Relaxed surfaces of InAgTe2 (P-4m2)

Miller indices refer to the conventional cell with roughly a = 4.5 Å, c = 6.5 Å. A slab's termination, or an adsorbate's site, needn't be the most stable one. Unless it was free, the lattice is the bulk crystal's, which may come from another functional.

A (001) slab (4 Ag, 4 In and 8 Te atoms), relaxed in r2SCAN+rVV10:
16
Lattice="6.3903 0 0 0 6.3903 0 0 0 27.4881" pbc="T T F"
Ag 3.195 0 8.579
Te 5.03 1.835 8.75
Te 1.361 4.556 8.75
In 0 0 10.452
In 3.195 3.195 10.452
Te 1.61 1.585 12.153
Te 4.78 4.805 12.153
Ag 3.195 0 13.744
Ag 0 3.195 13.744
Te 4.78 1.585 15.335
Te 1.61 4.805 15.335
In 0 0 17.036
In 3.195 3.195 17.036
Te 1.361 1.835 18.738
Te 5.03 4.556 18.738
Ag 3.195 0 18.909

A (001) slab with Ag2Te4 beyond the crystal's formula (4 Ag, 2 In and 8 Te atoms, net moment 0.9 μB), relaxed in r2SCAN+rVV10:
14
Lattice="6.3903 0 0 0 6.3903 0 0 0 24.1219" pbc="T T F"
Te 2.229 2.229 7.288
Te 4.161 4.161 7.288
Ag 3.195 0 8.69
Ag 0 3.195 8.69
Te 4.816 1.574 10.367
Te 1.574 4.816 10.367
In 0 0 12.061
In 3.195 3.195 12.061
Te 1.574 1.574 13.755
Te 4.816 4.816 13.755
Ag 3.195 0 15.432
Ag 0 3.195 15.432
Te 4.161 2.229 16.834
Te 2.229 4.161 16.834
